Relaxed structures: Cmcm TaB(111) on Immm Ti3B4(001)

3 cells of TaB(111) on 6 of Ti3B4(001), with [3-1-2] along [120]; the film is strained by −0.9% and −2.1% in the plane and +0.7% along its normal. The learned potential PET-MAD placed the film on the substrate, for up to three pairs of terminations. DFT then relaxed up to 6 Å on each side of the interface, with the rest of the substrate held and the rest of the film rigid, and the same atoms of each slab alone.

The interface (84 B, 36 Ta and 36 Ti atoms), relaxed in r2SCAN+rVV10:
156
Lattice="3.0333 6.5081 0 -6.0667 6.5081 0 0 0 40.32" pbc="T T F"
Ti -0.002 1.63 7.397
Ti -3.035 4.884 7.397
Ti -0.002 4.884 7.397
Ti -3.035 8.138 7.397
Ti -0.002 8.138 7.397
Ti -3.035 11.392 7.397
B -1.519 3.255 8.054
B 1.514 3.255 8.054
B -4.552 6.509 8.054
B -1.519 6.509 8.054
B 1.514 6.509 8.054
B -1.519 9.763 8.054
B -0.002 3.255 8.986
B -3.036 6.508 8.986
B -0.002 6.508 8.986
B 3.031 6.508 8.986
B -3.036 9.763 8.986
B -0.002 9.763 8.986
Ti -1.518 4.882 9.857
Ti 1.515 4.882 9.857
Ti -4.552 8.136 9.857
Ti -1.518 8.136 9.857
Ti 1.515 8.136 9.857
Ti -1.518 11.39 9.857
B -0.001 0.001 10.755
B -3.035 3.255 10.755
B -0.001 3.255 10.755
B -3.035 6.509 10.755
B -0.001 6.509 10.755
B -3.035 9.763 10.755
B -1.518 3.255 11.669
B 1.515 3.255 11.669
B -4.551 6.509 11.669
B -1.518 6.509 11.669
B 1.515 6.509 11.669
B -1.518 9.763 11.669
Ti 0 1.627 12.386
Ti -3.033 4.881 12.386
Ti 0 4.881 12.386
Ti -3.033 8.135 12.386
Ti 0 8.135 12.386
Ti -3.033 11.389 12.386
Ti -1.517 3.254 14.16
Ti 1.517 3.254 14.16
Ti -4.55 6.508 14.16
Ti -1.517 6.508 14.16
Ti 1.517 6.508 14.16
Ti -1.517 9.762 14.16
B 0.006 1.628 14.882
B -3.044 4.883 14.9
B -0.004 4.88 14.879
B -3.033 8.136 14.904
B -0.016 8.137 14.885
B -3.03 11.389 14.893
B -1.536 4.88 15.801
B 1.523 4.879 15.793
B -4.531 8.137 15.824
B -1.537 8.134 15.841
B 1.505 8.137 15.771
B -1.524 11.388 15.842
Ti 0.001 3.258 16.668
Ti -3.047 6.505 16.745
Ti -0.02 6.501 16.675
Ti 3.03 6.508 16.682
Ti -0.025 9.768 16.702
Ti -3.029 9.767 16.752
B 1.515 4.892 17.544
B 1.493 8.132 17.496
B -1.534 4.859 17.557
B -4.531 8.144 17.6
B -1.542 8.133 17.639
B -4.563 4.899 17.669
B -0.01 1.629 18.324
B 0.002 4.877 18.368
B -0.021 8.125 18.424
B -3.035 4.837 18.492
B -3.078 11.451 18.486
B -3.034 8.109 18.611
Ti -1.418 3.158 19.116
Ti 1.455 6.595 19.098
Ti 1.513 3.305 19.256
Ti -1.485 6.394 19.269
Ti -4.747 6.639 19.36
Ti -1.426 9.746 19.399
B -0.71 1.603 21.087
Ta -2.916 8.002 21.313
B -2.797 10.269 21.252
Ta 2.195 5.773 21.44
B -1.73 5.999 21.405
Ta -1.897 3.72 21.53
Ta -0.006 7.616 21.693
B -5.257 7.402 21.825
Ta 0.933 3.252 21.929
Ta -4.05 5.417 21.855
B -1.243 9.594 21.891
B -0.21 5.277 21.953
B -5.709 6.181 23.392
B -1.671 8.351 23.362
B -0.666 4.024 23.472
Ta -0.846 1.671 23.559
Ta -1.854 6.052 23.634
Ta -2.867 10.348 23.582
Ta -3.047 3.442 24.025
Ta 0.998 5.624 24.037
Ta -4.063 7.782 24.019
B 0.816 3.288 24.237
B -4.234 5.452 24.215
B -0.181 7.634 24.176
B 0.369 2.051 25.604
B -0.629 6.404 25.616
B -1.651 10.737 25.606
Ta -0.83 4.061 25.805
Ta -1.835 8.403 25.782
Ta -2.851 12.74 25.79
Ta -3.021 5.827 26.247
Ta 1.024 7.997 26.247
Ta -4.032 10.166 26.247
B -3.201 3.494 26.433
B 0.844 5.663 26.433
B -4.212 7.832 26.433
B 0.39 4.442 27.806
B -4.665 6.611 27.806
B -0.621 8.781 27.806
Ta 0.208 2.107 27.994
Ta -0.803 6.446 27.994
Ta -1.814 10.785 27.994
Ta -1.981 3.866 28.45
Ta 2.063 6.035 28.45
Ta -2.992 8.205 28.45
B -3.175 5.87 28.63
B 0.87 8.04 28.63
B -4.186 10.209 28.63
B -3.622 4.648 30.015
B 0.422 6.817 30.015
B -4.634 8.987 30.015
Ta 0.242 4.483 30.208
Ta -4.813 6.652 30.208
Ta -0.769 8.822 30.208
Ta -0.935 1.899 30.63
Ta -1.946 6.237 30.63
Ta -2.957 10.576 30.63
B -2.125 3.906 30.836
B 1.92 6.075 30.836
B -3.136 8.245 30.836
Ta -3.776 4.677 32.358
B 1.467 4.845 32.38
Ta 0.268 6.847 32.358
B -3.589 7.014 32.38
Ta -4.787 9.016 32.358
B 0.456 9.184 32.38
Ta -0.928 4.273 32.821
Ta -5.984 6.442 32.821
Ta -1.939 8.611 32.821
B -1.039 1.946 32.963
B -2.05 6.285 32.963
B -3.062 10.623 32.963

The strained slab of Cmcm TaB(111) alone (36 B and 36 Ta atoms), relaxed in r2SCAN+rVV10:
72
Lattice="3.0333 6.5081 0 -6.0667 6.5081 0 0 0 25.6" pbc="T T F"
B -0.779 1.663 6.941
B -1.79 6.002 6.941
B -2.801 10.34 6.941
Ta -1.909 3.658 7.079
Ta 2.135 5.827 7.079
Ta -2.92 7.996 7.079
B -0.252 5.273 7.467
B -5.307 7.442 7.467
B -1.263 9.612 7.467
Ta 0.928 3.263 7.57
Ta -4.128 5.432 7.57
Ta -0.083 7.602 7.57
B -0.733 4.008 9.087
B -1.744 8.346 9.087
B -2.755 12.685 9.087
Ta -0.905 1.683 9.273
Ta -1.916 6.021 9.273
Ta -2.927 10.36 9.273
Ta -3.106 3.437 9.698
Ta 0.938 5.606 9.698
Ta -4.117 7.776 9.698
B 0.759 3.279 9.903
B -4.296 5.449 9.903
B -0.252 7.618 9.903
B 0.316 2.051 11.285
B -0.696 6.39 11.285
B -1.707 10.729 11.285
Ta -0.892 4.054 11.47
Ta -1.903 8.393 11.47
Ta -2.914 12.732 11.47
Ta -3.084 5.822 11.927
Ta 0.961 7.991 11.927
Ta -4.095 10.16 11.927
B 0.781 5.657 12.113
B -4.275 7.827 12.113
B -0.231 9.996 12.113
B 0.327 4.436 13.486
B -4.728 6.606 13.486
B -0.684 8.775 13.486
Ta 0.145 2.102 13.674
Ta -0.866 6.44 13.674
Ta -1.877 10.779 13.674
Ta -2.044 3.861 14.13
Ta 2 6.03 14.13
Ta -3.055 8.199 14.13
B -3.238 5.865 14.31
B 0.807 8.034 14.31
B -4.249 10.204 14.31
B -3.685 4.642 15.695
B 0.359 6.812 15.695
B -4.697 8.981 15.695
Ta 0.179 4.477 15.888
Ta -4.876 6.646 15.888
Ta -0.832 8.816 15.888
Ta -0.998 1.893 16.31
Ta -2.009 6.232 16.31
Ta -3.02 10.57 16.31
B -2.188 3.9 16.516
B 1.857 6.07 16.516
B -3.199 8.239 16.516
Ta -3.839 4.672 18.038
Ta 0.205 6.841 18.038
Ta -4.851 9.01 18.038
B 1.404 4.839 18.06
B -3.652 7.008 18.06
B 0.392 9.178 18.06
Ta -0.991 4.267 18.5
Ta -2.002 8.606 18.5
Ta -3.013 12.944 18.5
B -1.102 1.94 18.643
B -2.114 6.279 18.643
B -3.125 10.617 18.643
